Relaxed structures from a DFT study of interstitial H in amorphous InGaZnO4 (cooled at 270 K/ps)

They can include metastable forms and reference structures, such as a clean host or a free molecule. Learned potentials proposed many of the starting structures, and made any amorphous part.

A periodic cell (Ga24HIn24O96Zn24, charge +1), relaxed in r2SCAN:
169
Lattice="12.9061 0 0 0 12.9061 0 0 0 12.9061" pbc="T T T"
O 4.171 4.382 0.003
O 2.187 12.308 0.004
Zn 2.833 3.057 0.146
O 2.5 7.246 0.223
Zn 6.375 7.364 0.337
Zn 5.572 3.148 0.379
O 4.273 1.623 0.547
O 6.339 12.18 0.657
O 10.059 4.292 0.84
Ga 10.639 10.429 0.772
O 11.256 12.123 0.87
O 7.364 2.833 1.129
O 12.127 6.15 1.06
In 1.247 5.947 1.194
Zn 10.448 2.408 1.332
O 8.886 10.436 1.321
In 8.034 4.805 1.506
O 11.578 9.044 1.485
O 1.563 10.033 1.63
Zn 0.823 2.228 1.662
O 5.029 7.395 1.706
In 3.265 8.55 1.664
O 1.822 4.034 1.801
O 4.061 12.212 2.117
O 9.557 0.921 2.229
O 8.238 7.43 2.335
In 1.969 12.078 2.347
Ga 4.226 1.26 2.401
Zn 7.715 1.346 2.377
Zn 11.007 5.28 2.37
O 12.033 1.9 2.471
Ga 8.22 9.242 2.522
Ga 11.203 0.092 2.6
O 2.263 1.283 2.644
Zn 6.004 11.841 2.594
O 1.545 7.436 2.922
O 6.542 9.994 2.919
O 12.802 12.006 2.942
O 4.376 3.055 3.027
In 0.137 9.015 2.957
O 5.958 0.818 3.234
O 6.608 5.185 3.193
Ga 5.183 6.393 3.2
O 9.226 4.971 3.32
Ga 2.865 4.052 3.373
O 12.236 4.814 3.785
O 3.748 8.844 3.766
O 3.628 5.702 3.905
Ga 7.88 6.519 3.918
Zn 5.999 3.465 3.953
O 11.71 7.665 3.98
O 9.373 9.726 3.961
O 7.773 2.482 4.05
Ga 5.518 9.146 4.193
O 6.189 7.435 4.43
O 2.217 12.219 4.49
O 1.797 3.32 4.634
O 10.64 12.37 4.585
Zn 2.051 1.388 4.721
Ga 9.084 3.615 4.653
O 7.533 12.182 4.75
In 12.576 2.995 4.763
Ga 10.257 8.367 4.832
Ga 12.369 6.217 4.91
In 2.66 7.397 4.86
O 0.478 9.854 4.921
Ga 9.142 11.303 4.942
In 0.096 12.049 4.986
Ga 6.889 1.121 5.178
O 10.564 2.717 5.194
O 9.044 7.072 5.194
O 0.186 1.119 5.657
O 5.33 10.258 5.664
O 5.834 2.752 5.768
O 1.081 6.376 5.816
Zn 10.161 0.982 5.863
In 3.684 12.049 5.884
O 8.385 4.582 6.067
O 5.52 0.1 6.179
O 11.323 6.144 6.431
O 10.945 9.128 6.385
Ga 6.695 11.408 6.389
O 8.23 1.287 6.536
O 2.784 1.112 6.599
Ga 12.73 9.598 6.596
O 8.448 10.628 6.588
Ga 9.509 5.887 6.723
Zn 4.503 1.907 6.791
O 0.23 3.622 6.852
O 3.282 7.848 6.935
H 11.441 11.602 6.934
Zn 6.69 3.998 7.007
O 12.417 11.446 7.007
O 5.811 5.682 7.147
Ga 1.282 5.086 7.159
O 2.818 10.828 7.227
O 10.256 12.801 7.539
In 4.506 9.535 7.624
O 2.98 4.74 7.683
In 1.148 1.788 7.804
O 8.856 7.285 7.772
Zn 7.032 6.867 7.904
In 9.507 9.322 7.92
Zn 11.94 7.12 7.987
O 5.896 11.032 8.078
Ga 8.707 0.695 8.207
O 0.364 8.814 8.161
Zn 11.769 3.881 8.314
In 4.248 6.365 8.299
O 10.038 4.828 8.434
O 0.154 5.629 8.621
Zn 2.178 8.407 8.614
O 12.164 1.96 8.745
O 4.461 2.308 8.651
O 5.614 8.075 8.653
O 7.094 3.521 8.894
In 11.825 12.745 8.922
Zn 2.305 11.377 9.01
O 7.272 0.172 9.248
Ga 8.886 3.637 9.237
Ga 3.426 3.695 9.198
O 10.89 8.086 9.24
O 1.141 12.841 9.281
O 9.468 1.916 9.373
O 10.945 10.815 9.363
O 1.809 2.952 9.577
O 3.258 9.792 9.558
O 8.407 9.574 9.656
In 5.988 1.727 9.84
Zn 9.529 6.743 9.8
O 2.674 6.925 9.78
Ga 6.069 11.71 9.758
O 7.562 6.468 9.915
O 4.563 4.933 10.059
In 12.326 9.434 10.211
In 0.808 6.24 10.475
In 6.826 8.375 10.482
Zn 11.032 2.086 10.601
Ga 9.623 10.485 10.658
O 4.93 12.89 10.689
O 11.761 3.888 10.949
In 6.662 4.851 10.859
O 11.757 0.267 11.011
O 5.987 10.347 10.971
O 8.831 4.103 11.059
Zn 0.724 3.366 11.157
Zn 4.191 9.235 11.151
O 0.787 10.741 11.224
O 0.084 7.884 11.408
In 0.871 0.155 11.466
O 6.436 2.795 11.506
O 10.27 6.445 11.594
O 5.1 7.546 11.555
O 8.838 11.803 11.602
In 3.648 6.048 11.787
Ga 10.396 4.668 11.936
O 1.576 5.003 11.908
O 10.734 9.648 11.925
Zn 8.207 2.48 12.217
Zn 10.224 0.011 12.361
O 9.987 1.894 12.369
O 1.172 2.044 12.545
O 7.569 8.65 12.463
Ga 1.837 10.444 12.687
In 7.378 10.69 12.695
In 11.39 7.685 12.773
O 3.619 9.98 12.835
In 4.421 12.479 12.766
O 6.92 5.526 12.866

A periodic cell (Ga24HIn24O96Zn24, charge +1), relaxed in HSE06:
169
Lattice="12.9061 0 0 0 12.9061 0 0 0 12.9061" pbc="T T T"
O 4.167 4.385 -0.001
Zn 2.841 3.052 0.149
O 2.501 7.208 0.24
Zn 6.36 7.347 0.322
Zn 5.58 3.165 0.364
O 4.29 1.634 0.556
O 6.308 12.137 0.634
O 10.053 4.293 0.825
Ga 10.626 10.394 0.774
O 11.231 12.087 0.87
O 7.367 2.841 1.126
O 12.142 6.14 1.065
In 1.248 5.933 1.203
Zn 10.436 2.396 1.299
O 8.873 10.396 1.31
In 8.036 4.801 1.504
O 11.601 9.031 1.478
Zn 0.829 2.218 1.654
O 5.024 7.391 1.707
In 3.256 8.531 1.662
O 1.564 10.05 1.654
O 1.828 4.034 1.802
O 4.049 12.224 2.109
O 9.552 0.911 2.221
O 8.232 7.431 2.344
Ga 4.232 1.26 2.405
Zn 7.718 1.358 2.385
O 12.02 1.894 2.391
Zn 11.015 5.254 2.367
In 1.975 12.081 2.367
Ga 8.204 9.239 2.537
Ga 11.208 0.108 2.561
O 2.27 1.28 2.643
Zn 5.979 11.828 2.571
O 1.544 7.437 2.926
O 6.534 9.992 2.94
O 12.809 12.06 2.934
In 0.143 9.011 2.963
O 4.37 3.042 3.051
O 5.964 0.806 3.224
O 6.609 5.181 3.192
Ga 5.187 6.39 3.194
O 9.219 4.953 3.305
Ga 2.863 4.043 3.376
O 12.22 4.815 3.815
O 3.751 8.812 3.764
O 3.631 5.695 3.895
Ga 7.88 6.513 3.914
Zn 5.997 3.461 3.964
O 11.719 7.68 3.996
O 9.359 9.72 3.97
O 7.771 2.476 4.064
Ga 5.513 9.132 4.203
O 6.19 7.425 4.424
O 2.203 12.223 4.5
O 1.781 3.322 4.626
O 10.631 12.359 4.598
Zn 2.028 1.391 4.723
Ga 9.084 3.612 4.651
In 12.575 3.029 4.828
Ga 10.253 8.366 4.834
O 7.534 12.182 4.778
Ga 12.373 6.232 4.916
In 2.675 7.372 4.858
O 0.422 9.892 4.91
Ga 9.139 11.294 4.956
In 0.061 12.072 4.97
Ga 6.888 1.116 5.188
O 10.563 2.709 5.179
O 9.057 7.053 5.18
O 0.178 1.132 5.644
O 5.334 10.238 5.674
O 5.839 2.741 5.779
O 1.091 6.373 5.812
Zn 10.154 0.976 5.862
In 3.662 12.063 5.888
O 8.402 4.578 6.069
O 5.496 0.09 6.159
O 11.331 6.16 6.436
O 10.926 9.131 6.39
Ga 6.686 11.4 6.382
O 8.229 1.273 6.543
O 2.771 1.121 6.61
Ga 12.696 9.631 6.593
O 8.441 10.617 6.596
Ga 9.523 5.883 6.725
Zn 4.507 1.891 6.803
O 0.244 3.631 6.88
O 3.297 7.855 6.923
H 11.433 11.652 6.946
Zn 6.694 4.006 7.006
O 12.404 11.473 6.999
Ga 1.283 5.104 7.175
O 5.809 5.684 7.168
O 2.842 10.832 7.227
In 4.517 9.546 7.627
O 10.262 12.806 7.563
O 2.982 4.766 7.691
In 1.158 1.793 7.824
O 8.855 7.278 7.76
Zn 7.03 6.873 7.915
In 9.488 9.305 7.913
Zn 11.943 7.136 7.994
O 0.358 8.839 8.145
O 5.892 11.054 8.075
Ga 8.713 0.699 8.213
In 4.25 6.382 8.299
Zn 11.787 3.882 8.357
O 10.05 4.825 8.43
O 0.166 5.653 8.634
O 5.614 8.087 8.65
Zn 2.179 8.423 8.575
O 12.184 1.947 8.744
O 4.482 2.326 8.655
O 7.106 3.533 8.897
In 11.829 12.749 8.94
Zn 2.317 11.386 8.999
Ga 8.894 3.648 9.233
Ga 3.44 3.71 9.187
O 10.884 8.106 9.237
O 7.275 0.188 9.257
O 1.145 12.835 9.298
O 9.477 1.931 9.357
O 10.965 10.826 9.392
O 3.256 9.795 9.547
O 1.828 2.959 9.56
O 8.418 9.549 9.657
In 5.997 1.737 9.838
Zn 9.528 6.771 9.82
O 2.685 6.95 9.76
Ga 6.07 11.723 9.757
O 7.562 6.484 9.925
O 4.564 4.945 10.059
In 12.327 9.441 10.218
In 0.848 6.267 10.467
In 6.811 8.382 10.478
Zn 11.015 2.075 10.615
O 4.942 0.001 10.691
Ga 9.633 10.453 10.659
In 6.668 4.861 10.847
O 11.758 3.868 10.948
O 11.773 0.275 11.019
O 5.984 10.351 10.954
Zn 0.735 3.365 11.147
O 8.837 4.112 11.052
Zn 4.177 9.23 11.146
O 0.769 10.738 11.259
O 0.084 7.884 11.389
In 0.878 0.143 11.467
O 6.434 2.814 11.488
O 5.091 7.534 11.54
O 10.297 6.444 11.599
O 8.842 11.764 11.603
In 3.653 6.04 11.794
Ga 10.401 4.669 11.927
O 1.582 5.007 11.877
O 10.73 9.617 11.932
Zn 8.2 2.501 12.213
O 9.959 1.866 12.355
O 7.536 8.65 12.448
Zn 10.224 12.893 12.354
O 1.193 2.035 12.524
Ga 1.835 10.448 12.708
In 7.375 10.676 12.682
In 11.422 7.671 12.773
O 3.583 9.914 12.843
In 4.422 12.522 12.757
O 6.925 5.51 12.862
O 2.219 12.304 12.884

A periodic cell (Ga24HIn24O96Zn24, charge -1), relaxed in r2SCAN:
169
Lattice="12.9061 0 0 0 12.9061 0 0 0 12.9061" pbc="T T T"
O 7.003 5.499 0.002
Zn 5.526 2.824 0.093
Zn 2.778 3.042 0.153
O 1.881 12.244 0.213
O 2.521 7.141 0.317
O 4.153 1.486 0.539
Zn 6.49 7.338 0.457
O 6.141 12.096 0.617
O 10.034 4.147 0.828
Ga 10.561 10.348 0.753
O 7.295 2.673 0.935
O 11.283 12.009 0.865
O 12.057 6.047 1.039
Zn 10.436 2.258 1.243
In 1.172 5.95 1.326
O 8.834 10.473 1.368
O 11.555 9.003 1.461
In 7.96 4.577 1.562
Zn 0.807 2.137 1.651
In 3.242 8.505 1.74
O 1.556 9.944 1.68
O 1.81 4 1.815
O 5.066 7.475 1.752
O 9.468 0.794 2.119
O 3.947 12.162 2.203
Zn 7.652 1.275 2.29
O 12.003 1.61 2.268
Ga 4.158 1.23 2.416
Zn 10.916 5.238 2.393
O 8.205 7.584 2.383
In 1.863 12.002 2.458
Zn 5.881 11.813 2.571
Ga 11.106 12.835 2.58
O 2.194 1.221 2.712
Ga 8.194 9.367 2.681
O 1.479 7.471 2.945
O 4.323 3.028 2.997
In 0.094 9.142 3.014
O 6.539 10.112 3.116
O 12.736 11.531 3.096
O 5.926 0.769 3.211
O 6.555 5.29 3.177
O 9.167 4.996 3.281
Ga 5.16 6.552 3.316
Ga 2.892 4.134 3.375
O 12.366 4.987 3.699
O 7.653 2.626 3.795
O 3.804 8.872 3.841
Zn 5.904 3.599 3.888
O 3.587 5.794 3.897
Ga 7.948 6.519 3.89
O 11.668 7.787 3.959
O 9.348 9.897 4.094
Ga 5.544 9.243 4.419
O 6.24 7.523 4.515
O 10.645 12.389 4.463
O 2.138 12.193 4.6
O 1.889 3.36 4.671
Zn 1.978 1.397 4.751
Ga 8.963 3.445 4.826
In 12.716 3.288 4.86
Ga 12.421 6.379 4.872
Ga 10.272 8.512 4.883
O 10.693 2.914 4.962
In 2.477 7.693 4.971
Ga 6.848 1.273 5.095
O 0.863 9.328 5.125
In 0.041 12.041 5.096
O 7.61 12.438 5.12
O 9.095 7.175 5.162
Ga 9.152 11.447 5.176
O 12.901 1.203 5.379
Zn 10.82 1.128 5.592
O 5.77 2.86 5.703
O 1.117 6.324 5.837
O 8.326 4.786 5.932
O 5.345 10.384 5.862
In 3.657 12.037 5.984
O 5.394 0.263 6.139
O 8.422 1.998 6.137
O 11.373 6.192 6.388
O 11.052 9.215 6.413
O 2.676 1.184 6.631
Ga 9.546 5.973 6.648
Zn 4.437 1.967 6.749
Ga 12.887 9.633 6.711
O 8.439 10.706 6.764
O 0.333 3.597 6.94
Zn 6.679 4.14 6.873
Ga 6.756 11.819 6.851
O 3.261 7.901 7.039
O 12.783 11.437 7.036
O 5.795 5.791 7.121
O 10.401 0.101 7.189
Ga 1.361 5.095 7.213
O 2.875 10.938 7.464
Ga 8.955 1.099 7.658
O 3.049 4.702 7.75
In 4.519 9.595 7.738
O 8.883 7.313 7.762
Zn 7.055 6.924 7.904
In 9.566 9.358 7.934
Zn 11.964 7.098 7.996
O 7.368 0.329 8.079
In 1.261 1.784 8.059
O 10.112 4.828 8.303
In 4.256 6.397 8.332
O 0.365 8.74 8.284
O 5.703 11.235 8.335
Zn 11.835 3.887 8.37
O 12.161 1.916 8.707
O 4.561 2.231 8.662
O 7.173 3.643 8.725
O 0.192 5.616 8.66
O 5.645 8.102 8.694
Zn 2.186 8.408 8.73
In 11.881 12.594 8.663
O 9.377 1.966 9.249
Ga 8.939 3.756 9.178
Ga 3.576 3.651 9.257
O 10.907 8.048 9.264
O 10.867 10.785 9.289
Zn 2.571 11.501 9.334
O 1.15 12.866 9.34
In 6.432 1.723 9.36
O 1.931 2.971 9.699
O 8.427 9.442 9.694
O 3.284 9.668 9.672
O 7.561 6.46 9.931
O 2.695 6.855 9.862
Zn 9.48 6.861 9.869
O 4.656 4.95 10.055
Ga 5.507 11.765 10.065
In 12.295 9.418 10.218
H 6.421 0.123 10.503
Zn 11.011 1.966 10.459
In 0.812 6.238 10.533
In 6.782 8.368 10.532
Ga 9.568 10.481 10.639
O 3.85 12.295 10.749
O 11.703 0.135 10.859
O 11.727 3.809 10.884
In 6.68 4.84 10.916
O 8.834 4.085 11.014
O 5.896 10.305 11.098
O 6.48 2.668 11.238
Zn 0.695 3.361 11.198
O 0.746 10.705 11.234
Zn 4.149 9.138 11.286
In 0.799 0.104 11.468
O 0.083 7.886 11.463
O 10.293 6.378 11.592
O 5.116 7.477 11.649
O 8.81 11.785 11.622
In 3.65 5.987 11.836
Ga 10.395 4.593 11.944
O 10.687 9.621 11.895
O 1.541 4.974 11.962
Zn 8.214 2.376 12.068
O 9.991 1.805 12.244
Zn 10.298 12.834 12.312
O 1.127 2.003 12.54
O 7.594 8.643 12.472
In 7.339 10.682 12.714
O 4.221 4.215 12.76
In 11.369 7.632 12.791
Ga 1.694 10.385 12.755
O 3.507 9.977 12.899
In 4.131 12.264 12.87

A periodic cell (Ga24HIn24O96Zn24, charge -1), relaxed in HSE06:
169
Lattice="12.9061 0 0 0 12.9061 0 0 0 12.9061" pbc="T T T"
Zn 5.526 2.832 0.08
Zn 2.784 3.037 0.16
O 1.879 12.246 0.208
O 2.521 7.118 0.335
Zn 6.46 7.33 0.441
O 4.164 1.482 0.537
O 6.123 12.056 0.601
O 10.034 4.148 0.811
Ga 10.548 10.318 0.761
O 7.294 2.7 0.939
O 11.246 11.983 0.893
O 12.079 6.044 1.047
Zn 10.427 2.253 1.228
In 1.179 5.952 1.355
O 8.821 10.435 1.367
In 7.961 4.6 1.545
O 11.572 8.993 1.455
Zn 0.802 2.112 1.639
In 3.233 8.496 1.737
O 1.565 9.941 1.682
O 1.807 4.003 1.808
O 5.054 7.483 1.756
O 9.448 0.803 2.119
O 11.993 1.584 2.233
O 3.937 12.161 2.186
Zn 7.638 1.301 2.296
Ga 4.158 1.221 2.408
Zn 10.916 5.229 2.39
O 8.19 7.583 2.39
In 1.87 11.995 2.463
Zn 5.866 11.801 2.553
Ga 11.07 12.843 2.579
O 2.192 1.206 2.703
Ga 8.171 9.359 2.694
O 4.311 3.009 3.01
O 1.467 7.477 2.951
In 0.098 9.154 3.018
O 6.527 10.111 3.135
O 12.766 11.499 3.12
O 5.92 0.756 3.206
O 6.546 5.285 3.17
O 9.151 4.998 3.253
Ga 5.153 6.546 3.309
Ga 2.886 4.124 3.368
O 12.34 4.989 3.727
O 7.644 2.612 3.822
O 3.79 8.854 3.835
Zn 5.897 3.592 3.888
O 3.581 5.782 3.872
Ga 7.944 6.506 3.881
O 11.676 7.813 3.975
O 9.322 9.885 4.109
Ga 5.525 9.23 4.42
O 10.633 12.373 4.447
O 6.225 7.515 4.508
O 1.862 3.359 4.646
O 2.166 12.199 4.602
Zn 1.972 1.404 4.75
In 12.703 3.297 4.88
Ga 8.957 3.42 4.852
Ga 12.421 6.395 4.874
Ga 10.261 8.505 4.888
O 10.689 2.896 4.95
In 2.462 7.71 4.976
Ga 6.846 1.277 5.112
O 9.095 7.16 5.149
O 0.86 9.324 5.141
In 0.077 12.041 5.094
Ga 9.145 11.439 5.177
O 7.616 12.446 5.156
O 12.893 1.196 5.33
Zn 10.834 1.104 5.578
O 5.768 2.858 5.711
O 1.12 6.328 5.832
O 8.336 4.782 5.928
O 5.315 10.372 5.855
In 3.68 12.03 5.972
O 5.398 0.261 6.151
O 8.418 1.998 6.156
O 11.371 6.221 6.386
O 11.034 9.222 6.414
O 2.664 1.196 6.638
Ga 9.55 5.972 6.648
Ga 12.862 9.636 6.712
Zn 4.435 1.96 6.76
O 8.453 10.717 6.782
O 0.341 3.601 6.939
Zn 6.68 4.148 6.873
Ga 6.78 11.842 6.877
O 3.269 7.917 7.032
O 12.774 11.442 7.022
O 5.799 5.795 7.147
O 10.412 0.119 7.202
Ga 1.36 5.101 7.21
O 2.909 10.969 7.468
Ga 8.965 1.105 7.67
O 8.886 7.316 7.75
In 4.526 9.61 7.739
O 3.047 4.727 7.756
Zn 7.056 6.941 7.915
In 9.563 9.353 7.936
Zn 11.957 7.091 8.011
O 7.376 0.35 8.102
In 1.282 1.778 8.086
O 10.125 4.801 8.268
In 4.255 6.415 8.326
O 0.358 8.755 8.286
O 5.729 11.232 8.335
Zn 11.845 3.872 8.365
O 12.19 1.898 8.704
O 4.574 2.251 8.667
O 7.187 3.647 8.726
O 0.202 5.622 8.661
O 5.64 8.116 8.693
Zn 2.19 8.427 8.703
In 11.886 12.595 8.665
O 9.399 1.985 9.242
Ga 3.585 3.671 9.25
Ga 8.95 3.766 9.172
O 10.905 8.06 9.266
O 10.876 10.786 9.301
Zn 2.595 11.522 9.331
In 6.432 1.743 9.362
O 1.151 12.863 9.357
O 1.95 2.975 9.69
O 8.451 9.396 9.709
O 3.286 9.68 9.658
O 2.708 6.878 9.845
O 7.557 6.477 9.941
Zn 9.461 6.934 9.926
O 4.661 4.963 10.055
Ga 5.528 11.769 10.063
In 12.298 9.418 10.219
H 6.437 0.137 10.508
Zn 11.008 1.961 10.468
In 0.846 6.254 10.512
In 6.76 8.372 10.531
Ga 9.581 10.453 10.644
O 3.879 12.3 10.752
O 11.708 0.135 10.861
O 11.727 3.796 10.891
In 6.685 4.848 10.9
O 8.843 4.102 11.003
O 5.905 10.303 11.083
O 6.489 2.686 11.228
Zn 0.707 3.366 11.194
Zn 4.141 9.151 11.276
O 0.728 10.697 11.256
O 0.083 7.876 11.436
In 0.791 0.094 11.471
O 10.303 6.388 11.616
O 5.094 7.479 11.641
O 8.817 11.746 11.627
In 3.649 5.982 11.84
Ga 10.402 4.601 11.934
O 1.56 4.983 11.92
O 10.694 9.602 11.904
Zn 8.218 2.405 12.075
O 9.977 1.784 12.24
Zn 10.296 12.817 12.313
O 1.133 1.996 12.525
O 7.563 8.64 12.462
O 4.216 4.216 12.75
In 7.339 10.668 12.708
In 11.411 7.622 12.794
Ga 1.692 10.392 12.763
O 6.995 5.494 12.892
O 3.493 9.971 12.894
In 4.126 12.266 12.865

A periodic cell (Ga24HIn24O96Zn24, charge -1), relaxed in r2SCAN:
169
Lattice="12.9061 0 0 0 12.9061 0 0 0 12.9061" pbc="T T T"
O 2.141 12.335 0.029
Zn 5.542 3.043 0.242
Zn 2.786 3.082 0.172
O 2.523 7.277 0.201
Zn 6.46 7.357 0.399
O 4.213 1.596 0.56
Ga 10.649 10.396 0.715
O 6.297 12.138 0.693
O 10.04 4.202 0.799
O 11.352 12.068 0.841
O 7.337 2.732 1.013
O 12.098 6.09 1.038
Zn 10.418 2.294 1.232
In 1.232 5.991 1.182
O 11.602 9.023 1.435
O 8.929 10.451 1.362
In 7.98 4.677 1.461
O 1.581 10.053 1.621
Zn 0.794 2.235 1.703
O 5.031 7.371 1.7
In 3.272 8.552 1.672
O 1.79 4.052 1.813
O 9.499 0.804 2.11
O 4.011 12.216 2.193
Zn 7.689 1.306 2.339
O 11.987 1.727 2.336
Zn 10.973 5.226 2.33
O 8.212 7.463 2.295
Ga 4.17 1.263 2.421
In 1.909 12.048 2.43
Ga 8.251 9.265 2.559
Zn 5.968 11.839 2.641
Ga 11.154 12.898 2.573
O 2.195 1.254 2.692
O 1.52 7.488 2.835
O 6.552 9.989 2.924
In 0.122 9.107 2.966
O 4.288 3.056 3.061
O 12.696 11.692 3.081
O 5.933 0.849 3.202
O 6.565 5.155 3.154
Ga 5.129 6.38 3.219
O 9.175 4.948 3.255
Ga 2.819 4.135 3.41
O 3.776 8.893 3.744
O 12.165 4.834 3.802
O 3.544 5.79 3.907
Ga 7.876 6.51 3.85
O 11.682 7.704 3.908
O 7.74 2.482 4.021
Zn 5.929 3.454 3.964
O 9.405 9.746 3.988
Ga 5.551 9.11 4.201
O 6.207 7.396 4.403
O 10.595 12.455 4.55
Ga 9.04 3.627 4.627
O 2.043 12.212 4.553
O 1.743 3.388 4.651
O 7.535 12.173 4.686
Zn 2.005 1.46 4.761
Ga 12.375 6.293 4.859
In 2.476 7.691 4.903
Ga 10.288 8.387 4.871
In 12.543 3.134 4.953
O 0.87 9.301 5.041
Ga 9.153 11.332 4.96
Ga 6.828 1.115 5.146
O 9.072 7.056 5.117
In 12.809 12.199 5.096
O 10.515 2.718 5.155
O 0.162 1.24 5.647
O 5.436 10.125 5.72
O 5.777 2.737 5.779
O 1.081 6.358 5.771
Zn 10.081 1.03 5.915
In 3.555 12.119 5.892
O 5.448 12.904 5.97
O 8.391 4.594 6.062
Ga 6.692 11.403 6.337
O 11.33 6.206 6.389
O 11.075 9.188 6.36
O 8.141 1.202 6.539
O 2.812 1.188 6.605
Ga 0.006 9.662 6.626
O 8.463 10.638 6.571
Ga 9.52 5.923 6.69
Zn 4.627 1.804 7.049
O 0.24 3.672 6.96
Zn 6.637 4.042 6.954
O 3.281 7.934 6.986
O 12.811 11.454 7.012
O 5.828 5.763 7.103
Ga 1.276 5.162 7.176
O 2.932 10.864 7.304
O 10.201 12.806 7.509
O 2.971 4.844 7.716
O 8.88 7.36 7.696
In 4.592 9.587 7.665
H 6.026 1.195 7.947
Zn 7.067 6.919 7.891
Zn 11.965 7.192 7.934
In 9.604 9.398 7.901
In 1.275 1.857 7.956
O 5.96 11.139 8.082
Ga 8.659 0.643 8.238
O 0.405 8.809 8.232
In 4.271 6.436 8.269
O 10.054 4.906 8.434
Zn 11.834 3.914 8.498
O 0.152 5.722 8.632
O 12.198 1.869 8.676
O 5.658 8.106 8.69
Zn 2.233 8.485 8.684
In 11.916 12.615 8.66
O 4.063 2.307 8.874
O 7.052 3.672 8.853
Zn 2.444 11.462 9.075
O 9.473 2.01 9.199
Ga 8.85 3.701 9.15
O 10.899 8.083 9.231
O 1.288 0.016 9.336
Ga 3.31 3.863 9.3
O 10.952 10.779 9.312
O 7.533 0.072 9.578
O 1.606 3.266 9.616
O 8.425 9.594 9.62
O 3.329 9.839 9.619
In 5.883 1.661 9.698
Zn 9.58 6.712 9.742
O 2.722 6.974 9.835
Ga 6.192 11.707 9.804
O 7.609 6.477 9.891
O 4.574 5.032 10.065
In 12.345 9.42 10.208
Zn 11.012 1.963 10.426
In 0.865 6.267 10.476
In 6.905 8.364 10.515
Ga 9.637 10.488 10.632
O 4.925 12.811 10.696
O 11.678 3.828 10.824
In 6.664 4.832 10.802
O 11.757 0.169 10.865
O 8.781 4.059 11.012
O 6.069 10.328 11.001
Zn 4.272 9.272 11.192
O 0.799 10.735 11.221
Zn 0.614 3.416 11.284
O 6.394 2.722 11.377
O 0.084 7.874 11.428
In 0.835 0.155 11.456
O 10.274 6.382 11.567
O 5.167 7.586 11.607
O 8.927 11.726 11.72
In 3.712 6.098 11.823
Ga 10.341 4.595 11.885
O 10.743 9.604 11.884
O 1.518 5.041 11.979
Zn 8.169 2.359 12.06
O 9.976 1.843 12.243
Zn 10.338 12.887 12.315
O 7.646 8.642 12.497
O 1.126 2.053 12.568
Ga 1.844 10.474 12.691
In 7.403 10.681 12.749
O 6.93 5.506 12.829
In 11.372 7.636 12.755
O 3.645 10.052 12.847
In 4.388 12.439 12.775
O 4.167 4.346 12.853
